Relaxed structures: amorphous Si84Mg16 oxynitride with 30% N

A learned potential made each cell by melting and quenching, and DFT then relaxed it at 0 K.

A cell of the glass, with its volume free (Mg6N18O43Si32), relaxed in r2SCAN+rVV10:
99
Lattice="10.697 0 0 0 10.697 0 0 0 10.697" pbc="T T T"
N 5.926 4.098 0.257
Si 6.123 7.753 0.362
Mg 2.336 4.985 1.04
O 9.845 8.771 1.025
Si 10.287 5.071 1.114
O 7.662 2.024 1.234
N 8.801 4.397 1.223
O 6.428 6.404 1.384
N 6.049 8.863 1.622
Si 5.66 4.836 1.742
Mg 4.618 10.114 2.08
Si 7.978 3.345 2.182
N 4.01 5.011 2.316
N 0.637 5.176 2.479
Si 9.423 9.097 2.544
O 8.956 10.649 2.627
Si 6.711 7.79 2.717
N 6.627 4.093 2.981
O 8.291 8.022 3.003
O 3.397 8.681 3.06
O 0.279 1.491 3.224
O 2.612 2.732 3.409
O 8.79 2.654 3.386
Mg 3.881 6.846 3.505
O 5.002 0.576 3.594
Si 9.428 1.199 3.553
O 10.627 8.917 3.635
Si 3.482 4.081 3.653
O 2.32 0.165 3.783
N 5.855 7.096 3.877
Si 1.645 1.585 4.039
Si 0.75 5.197 4.169
Si 2.908 9.496 4.336
O 2.43 5.1 4.446
O 4.655 3.887 4.736
Si 6.303 3.963 4.696
O 9.018 0.818 5.077
N 0.285 6.576 5.084
Si 0.317 8.239 5.053
Si 5.012 0.418 5.167
O 6.913 2.563 5.276
O 1.903 8.65 5.311
Si 5.713 6.748 5.474
O 4.031 9.788 5.517
O 1.314 1.725 5.619
N 0.25 4.221 5.642
O 4.051 6.72 5.564
N 6.569 5.273 5.826
Si 7.656 1.236 5.87
N 6.499 10.671 5.888
O 4.39 1.677 6.039
O 10.256 8.819 6.337
Si 10.465 5.712 6.532
O 6.189 7.941 6.488
Si 0.931 2.972 6.608
Mg 2.777 5.388 6.609
O 8.957 6.327 6.723
Mg 3.404 8.19 6.822
Si 6.614 9.403 7.038
O 2.551 3.377 7.066
O 8.562 3.965 7.094
Si 7.695 5.363 7.141
O 8.161 1.473 7.382
Si 3.873 2.38 7.385
Si 9.806 9.317 7.797
N 8.132 9.498 7.817
N 0.725 5.706 7.91
N 10.692 2.502 8.02
Si 8.966 2.729 7.981
O 3.554 6.506 7.956
O 0.021 10.61 8.148
O 3.44 1.143 8.315
O 4.853 3.309 8.333
O 3.054 9.105 8.447
O 7.132 5.608 8.59
N 5.765 9.629 8.567
Si 0.262 1.151 9.147
O 10.088 8.38 9.092
Si 7.308 9.589 9.323
Si 4.311 9.234 9.378
O 8.254 2.871 9.47
Si 3.499 6.545 9.536
Si 0.639 5.875 9.568
Si 3.195 1.077 9.909
O 1.602 1.049 10.043
Si 4.682 3.683 9.956
O 7.484 0.267 10.138
O 3.63 4.965 10.068
Mg 7.718 4.76 10.2
O 1.979 6.716 10.184
N 4.626 7.689 10.201
N 7.609 8.136 10.218
O 9.865 1.198 10.353
Si 9.328 7.878 10.442
Si 8.302 1.582 10.542
O 3.793 2.425 10.585
O 0.763 4.499 10.621
N 9.967 6.322 10.568
O 3.966 10.451 10.56

A cell of the glass, with its volume free (Mg6N18O41Si31), relaxed in r2SCAN+rVV10:
96
Lattice="10.7478 0 0 0 10.7478 0 0 0 10.7478" pbc="T T T"
O 6.303 7.826 0.355
O 1.816 4.705 0.537
Si 4.695 2.8 1.003
N 2.019 0.262 1.245
Si 1.887 9.337 1.293
Si 9.995 9.748 1.408
N 5.529 10.122 1.505
O 0.444 8.689 1.65
O 0.709 2.628 1.652
Si 5.803 8.425 1.739
O 8.616 9.013 1.708
O 3.328 3.12 1.907
Si 1.83 3.784 1.857
O 4.546 7.44 2.054
Si 0.898 1.124 2.163
O 10.24 0.319 2.335
N 5.734 2.199 2.419
O 2.73 9.048 2.689
Si 5.937 0.443 2.809
O 6.717 8.212 3.087
Si 8.014 9.174 3.201
O 1.373 4.465 3.268
Si 3.591 7.791 3.301
O 7.443 10.707 3.303
O 2.561 6.619 3.479
Mg 2.945 10.734 3.702
O 1.468 1.229 3.795
O 6.665 4.572 3.833
Si 6.074 3.067 3.872
O 4.882 0.006 4.029
O 9.255 8.711 4.134
Si 1.519 5.708 4.305
O 9.943 1.957 4.647
O 0.162 6.576 4.614
O 4.322 8.354 4.59
O 8.293 6.494 4.81
N 6.962 2.03 4.899
O 4.787 3.026 5.041
Si 9.579 7.406 5.077
Si 7.103 5.469 5.184
Si 0.628 1.42 5.257
Si 8.535 1.538 5.338
Si 4.614 9.735 5.557
O 2.227 5.383 5.711
O 2.962 10.106 5.673
N 5.747 6.017 5.928
N 8.522 10.658 5.864
Si 5.622 1.942 6.055
N 0.564 10.654 6.087
O 1.388 2.488 6.224
O 7.922 4.474 6.197
Mg 4.062 4.676 6.236
N 5.054 0.452 6.537
N 9.785 8.16 6.635
Si 9.886 9.89 6.595
N 5.369 8.775 6.865
N 8.661 2.136 7.004
Mg 2.21 6.75 7.112
Si 1.994 10.246 7.093
Si 5.377 7.051 7.188
O 6.123 2.88 7.39
Si 7.716 3.437 7.378
Si 8.284 0.568 7.459
O 3.586 3.241 7.617
O 3.989 6.284 7.649
Si 2.134 2.455 7.736
N 1.993 8.698 7.809
Si 5.501 10.167 7.899
O 9.206 6.086 8.145
O 6.9 0.266 8.156
N 2.293 0.816 8.165
N 9.467 10.432 8.23
Si 9.488 7.685 8.275
O 6.069 6.755 8.725
O 1.396 3.469 8.85
O 7.967 3.923 8.895
Mg 4.927 2.806 9.026
N 1.9 6.234 9.201
N 8.18 8.387 9.183
Si 1.56 7.942 9.268
O 10.68 7.957 9.344
Si 8.889 5.141 9.442
N 4.896 9.953 9.431
Mg 3.998 5.728 9.589
Si 8.66 9.969 9.684
Si 1.146 4.811 9.782
Si 7.121 7.268 9.866
Mg 3.097 0.22 9.969
O 10.288 4.748 10.094
O 7.945 5.981 10.444
O 7.433 10.737 10.495
Si 5.754 0.032 10.629
N 4.859 1.527 10.631
O 4.767 4.089 10.642
O 2.298 8.709 10.583
O 9.944 10.221 10.645

A cell of the glass, with its volume free (Mg6N18O43Si32), relaxed in r2SCAN+rVV10:
99
Lattice="10.6666 0 0 0 10.6666 0 0 0 10.6666" pbc="T T T"
N 6.885 5.714 0.004
N 4.721 8.188 0.041
Si 2.93 8.343 0.114
Si 3.037 3.037 0.2
Si 10.131 0.378 0.312
Si 5.394 6.577 0.29
O 2.109 7.006 0.491
O 1.049 0.641 0.579
O 8.268 3.409 0.682
Si 4.844 9.782 0.739
O 2.837 4.491 0.88
N 3.177 9.643 1.278
Si 7.787 4.857 1.394
Si 2.001 5.723 1.504
Si 2.241 0.381 1.614
N 3.09 1.886 1.55
O 8.861 6.108 1.584
O 0.531 5.092 1.75
O 9.403 0.433 1.841
O 4.979 6.316 1.899
O 5.844 9.952 1.955
O 6.442 4.27 2.15
O 8.133 8.735 2.173
Mg 9.23 2.397 2.27
Si 9.907 5.482 2.713
Si 5.229 4.981 2.843
O 2.571 6.34 2.878
Si 8.994 9.906 2.922
O 4.061 3.933 3.027
Si 6.749 9.17 3.01
O 1.664 0.171 3.11
Si 3.717 2.359 3.088
N 8.768 4.226 3.064
Mg 3.906 7.666 3.335
O 5.044 1.562 3.625
O 10.276 9.449 3.758
N 5.802 8.145 3.884
N 7.675 10.308 3.94
N 10.507 6.178 4.114
N 9.546 2.089 4.306
O 2.633 2.215 4.301
O 5.533 5.531 4.366
Si 0.937 10.143 4.355
Si 8.547 3.435 4.59
Mg 1.778 5.929 4.569
O 7.958 6.668 4.769
Si 6.385 6.901 4.797
O 7.033 2.793 4.913
O 1.862 8.961 4.919
Si 5.711 1.877 5.11
Si 9.375 6.069 5.339
O 3.468 7.134 5.294
O 2.768 4.57 5.453
O 0.579 0.447 5.617
Si 7.457 10.253 5.599
Si 2.962 2.987 5.709
Si 9.881 1.431 5.765
O 4.629 2.829 5.889
N 9.018 4.479 5.916
N 5.939 0.329 5.952
Si 2.705 8.279 6.132
Mg 4.335 5.465 6.192
O 8.698 0.352 6.314
O 7.617 8.794 6.336
O 5.86 6.911 6.389
O 9.908 6.875 6.652
O 3.568 9.508 6.766
N 2.191 2.499 7.084
O 1.78 7.386 7.135
N 10.018 2.256 7.241
Si 4.952 10.301 7.215
Si 9.694 3.921 7.436
Si 6.723 7.925 7.371
Mg 1.092 0.982 7.617
Si 0.442 6.573 7.701
N 0.576 4.841 7.817
O 3.375 4.693 8.033
O 5.779 9.092 8
Si 1.942 3.771 8.141
O 4.588 0.855 8.185
O 5.986 4.784 8.238
O 0.072 10.112 8.216
Mg 8.905 0.719 8.276
O 7.512 6.928 8.355
N 8.604 4.212 8.814
Si 7.358 5.406 9.023
O 0.032 7.422 9.022
N 7.049 1.831 9.123
Si 4.629 4.497 9.091
Si 0.395 8.978 9.318
Si 5.437 1.576 9.43
O 2.032 9.011 9.595
O 1.886 3.065 9.669
Si 8.306 2.729 9.823
N 4.535 3.016 9.95
N 9.523 1.558 10.037
O 4.361 5.819 9.976
O 5.099 0.423 10.544
O 10.13 9.449 10.59

A cell of the glass, with its volume free (Mg6N18O41Si31), relaxed in r2SCAN+rVV10:
96
Lattice="10.7683 0 0 0 10.7683 0 0 0 10.7683" pbc="T T T"
O 9.123 4.266 0.116
Si 1.243 7.018 0.185
Si 5.842 4.625 0.356
N 4.215 4.269 0.673
N 6.481 8.847 0.702
O 10.752 6.269 0.841
N 8.449 0.06 0.853
Si 9.603 1.305 1.211
O 2.97 1.82 1.214
O 2.559 6.784 1.168
Si 3.299 0.181 1.331
O 6.938 4.222 1.497
O 4.885 0.009 1.572
Si 3.181 5.242 1.561
Si 7.954 9.328 1.551
O 0.032 0.402 1.713
Si 8.568 4.123 1.672
O 8.959 8.059 1.737
O 1.899 4.173 1.817
O 9.072 2.583 2.108
Si 5.629 9.412 2.114
Si 9.993 6.817 2.189
Si 2.452 2.767 2.442
N 2.393 10.201 2.483
N 9.177 5.341 2.796
Mg 2.581 8.145 2.801
Si 1.045 0.262 2.928
O 7.064 9.739 2.881
O 3.614 5.691 3.097
N 4.638 8.526 3.135
N 0.427 7.556 3.164
O 1.269 1.952 3.262
O 3.563 3.121 3.576
Si 10.543 8.656 4.231
N 0.205 10.313 4.193
Si 3.286 4.586 4.265
O 8.927 8.673 4.449
O 7.772 3.717 4.499
Si 8.54 5.111 4.478
Mg 0.172 3.429 4.55
O 1.716 4.656 4.674
Si 4.903 8.822 4.744
O 7.706 6.437 4.913
O 10.092 1.906 5.428
Si 7.816 7.978 5.442
O 4.241 4.892 5.514
Si 0.164 0.536 5.585
N 9.817 4.926 5.673
O 0.36 8.073 5.729
N 6.251 8.548 5.661
Mg 0.841 6.028 5.821
N 3.626 9.18 5.758
O 1.757 0.727 5.902
Mg 8.115 2.408 5.85
O 4.278 1.012 6.383
Si 3.078 10.641 6.38
O 10.169 10.427 6.694
N 8.717 8.192 6.949
Si 10.275 8.838 6.924
Si 3.932 4.941 7.108
O 2.318 5.355 7.222
N 6.534 2.328 7.256
Si 9.439 4.864 7.347
Mg 5.039 8.08 7.315
Si 4.904 2.024 7.478
O 4.024 3.404 7.687
O 8.239 5.835 7.885
N 4.77 6.11 7.902
O 0.022 5.482 8.011
O 2.73 10.367 7.969
N 8.994 3.435 8.187
O 0.421 8.584 8.218
Si 8.265 7.39 8.354
Si 7.242 3.021 8.61
Si 1.478 5.132 8.642
N 6.665 7.571 8.835
O 4.427 1.327 9.007
Si 5.91 5.978 9.105
O 4.796 9.31 9.132
O 7.185 10.139 9.204
Si 3.743 10.578 9.177
O 1.718 3.748 9.343
O 9.76 10.381 9.449
N 6.389 4.284 9.461
O 1.779 6.413 9.577
O 9.217 7.811 9.618
Si 10.435 8.922 9.614
N 7.91 1.931 9.782
Si 6.284 8.924 9.809
Si 8.298 0.281 9.928
Si 9.304 2.999 9.857
Mg 3.303 2.971 10.109
O 10.324 2.001 10.64
O 2.971 10.518 10.565
O 5.711 6.227 10.741
O 0.77 8.575 10.762

A cell of the glass, with its volume free (Mg6N18O43Si32), relaxed in r2SCAN+rVV10:
99
Lattice="10.595 0 0 0 10.595 0 0 0 10.595" pbc="T T T"
O 0.882 1.122 0.025
Si 0.694 8.235 0.181
Si 4.045 2.02 0.449
O 7.218 6.986 0.364
O 5.542 1.298 0.621
Si 8.729 10.001 0.643
O 1.884 9.325 0.719
N 7.174 9.558 0.789
N 1.149 4.635 0.873
Si 6.242 8.176 0.875
O 3.575 3.443 1.001
O 3.344 6.075 1.015
Si 1.728 0.321 1.146
O 9.111 4.494 1.148
O 3.251 0.829 1.168
N 7.828 2.27 1.305
Si 10.357 5.645 1.268
Mg 3.469 7.963 1.278
N 0.773 7.213 1.503
Si 2.69 4.73 1.613
O 9.282 0.065 2.019
Si 6.478 1.443 1.995
Si 8.726 3.404 2.223
O 5.383 7.822 2.321
O 10.139 2.658 2.571
O 5.657 2.64 2.731
N 1.187 0.477 2.78
O 5.416 5.218 2.814
Si 10.202 1.087 2.919
N 9.69 6.148 2.93
N 6.639 0.256 3.243
Si 0.365 7.284 3.161
O 2.773 4.599 3.253
Si 6.095 3.952 3.544
Si 5.435 6.679 3.533
N 7.839 4.077 3.554
O 0.281 8.786 3.761
Si 8.438 5.651 3.983
O 2.829 9.28 4.143
Si 1.346 9.965 4.107
O 1.43 6.638 4.184
N 6.991 6.675 4.208
O 8.415 8.87 4.189
Si 8.08 10.458 4.222
N 9.4 0.931 4.417
Si 2.643 5.64 4.497
N 4.005 6.793 4.559
Si 5.636 0.021 4.68
O 4.684 1.293 4.911
O 5.441 3.845 5.036
Si 7.967 7.668 5.196
Si 3.545 8.323 5.308
O 0.971 0.144 5.48
N 5.023 9.225 5.545
N 7.077 0.008 5.633
N 8.984 6.295 5.565
Si 10.355 1.216 5.914
Si 5.089 2.519 5.891
O 2.218 4.869 5.868
N 0.46 2.675 6.391
O 2.465 8.142 6.544
O 7.559 8.295 6.59
O 6.448 2.221 6.771
O 3.814 2.642 6.844
Si 1.274 4.045 6.937
Si 6.207 9.147 6.873
Si 7.446 0.908 7.018
Si 8.994 5.684 7.143
N 9.118 1.056 7.204
O 7.92 4.336 7.351
O 10.45 4.954 7.438
Mg 9.477 3.048 7.645
O 5.561 8.114 7.924
Si 1.94 8.74 8.033
O 0.79 9.796 7.965
O 6.54 10.446 7.997
Si 3.717 3.291 8.328
O 8.502 6.651 8.35
O 5.178 4.113 8.398
N 2.144 3.951 8.48
Si 6.775 3.951 8.557
O 3.341 9.26 8.65
O 3.69 6.596 8.83
Mg 10.323 0.343 8.967
Si 4.375 7.993 9.014
O 7.16 2.444 9.144
O 1.312 7.671 9.329
O 3.905 2.069 9.43
O 9.658 2.874 9.596
Mg 2.262 5.782 9.729
O 7.326 4.857 9.767
Si 8.194 6.226 9.922
Mg 5.893 10.33 9.923
O 8.666 0.584 10.059
Mg 0.915 3.095 10.199
Si 8.347 2.192 10.259
O 9.718 6.352 10.464
N 4.903 8.557 10.518
O 9.947 9.147 10.532

A cell of the glass, with its volume free (Mg6N18O41Si31), relaxed in r2SCAN+rVV10:
96
Lattice="10.3655 0 0 0 10.3655 0 0 0 10.3655" pbc="T T T"
N 8.165 7.734 0.062
O 0.506 8.731 0.141
O 0.446 3.505 0.404
Mg 1.192 5.485 0.397
N 5.35 7.146 0.382
N 3.577 2.773 0.567
Si 2.666 1.291 0.832
Si 7.395 2.044 0.775
Si 9.647 7.98 0.88
Si 3.821 6.607 1.038
O 3.836 0.207 1.239
Si 6.83 7.583 1.173
O 10.221 6.546 1.326
O 4.399 5.139 1.515
O 6.233 2.756 1.676
O 8.151 1.04 1.839
N 6.45 9.184 1.761
O 1.55 1.738 2.004
Si 0.718 3.206 1.987
Si 3.658 3.795 1.954
O 9.235 9.038 2.06
N 2.03 4.349 2.302
Si 5.025 10.033 2.251
N 2.85 7.014 2.444
Si 7.888 9.897 2.378
O 7.48 6.774 2.469
Mg 9.251 5.647 2.746
O 1.531 9.506 2.801
N 9.71 3.596 2.85
Si 5.914 2.402 3.234
N 4.378 3.219 3.415
Si 2.072 5.731 3.351
Si 2.666 8.448 3.379
N 5.659 0.736 3.482
N 4.192 9.154 3.464
Si 0.686 0.136 3.818
O 9.72 1.103 3.787
O 0.59 6.066 3.853
Si 9.005 2.638 4.009
O 7.798 9.569 3.99
N 7.196 3.11 4.149
Mg 6.996 7.502 4.321
O 1.824 0.95 4.565
O 3.135 5.333 4.631
O 5.856 5.955 4.575
O 0.122 9.284 4.783
Si 4.93 10.058 4.754
Si 3.862 3.87 4.911
O 2.416 7.887 4.9
Si 6.529 4.526 5.015
Si 8.9 9.202 5.128
Mg 0.504 7.293 5.312
O 8.751 7.618 5.314
Mg 4.245 7.046 5.377
O 9.504 2.969 5.543
O 4.11 0.729 5.712
O 2.769 3.025 5.719
N 5.54 8.801 5.749
Si 2.658 1.418 5.821
O 5.21 3.934 5.845
O 7.837 5.01 5.821
O 8.727 10.279 6.277
Si 9.103 4.228 6.444
O 10.313 5.341 6.492
O 1.891 1.061 7.18
Si 5.609 8.834 7.463
O 1.718 6.652 7.609
Si 8.381 10.146 7.833
O 8.661 3.915 7.95
Si 0.225 6.084 7.915
O 7.463 1.118 8.027
N 4.474 7.491 8.017
N 7.291 8.797 8.031
O 9.5 7.253 8.132
O 5.087 10.23 8.214
Si 1.641 1.944 8.511
O 0.16 2.52 8.451
O 2.745 3.15 8.509
O 2.067 8.941 8.503
N 6.89 6.117 8.586
Si 2.787 7.478 8.623
O 9.822 10.094 8.623
O 5.341 2.511 8.684
Si 6.043 1.026 8.805
Si 7.959 7.386 8.764
Mg 6.936 4.106 8.852
Si 5.346 6.407 9.141
O 4.781 4.808 9.203
O 0.079 5.091 9.165
Si 0.915 9.741 9.338
Si 4.084 3.349 9.385
Si 9.658 3.525 9.424
N 1.764 0.827 9.817
N 2.777 6.61 10.066
N 8.207 3.147 10.227
O 6.464 0.914 10.345
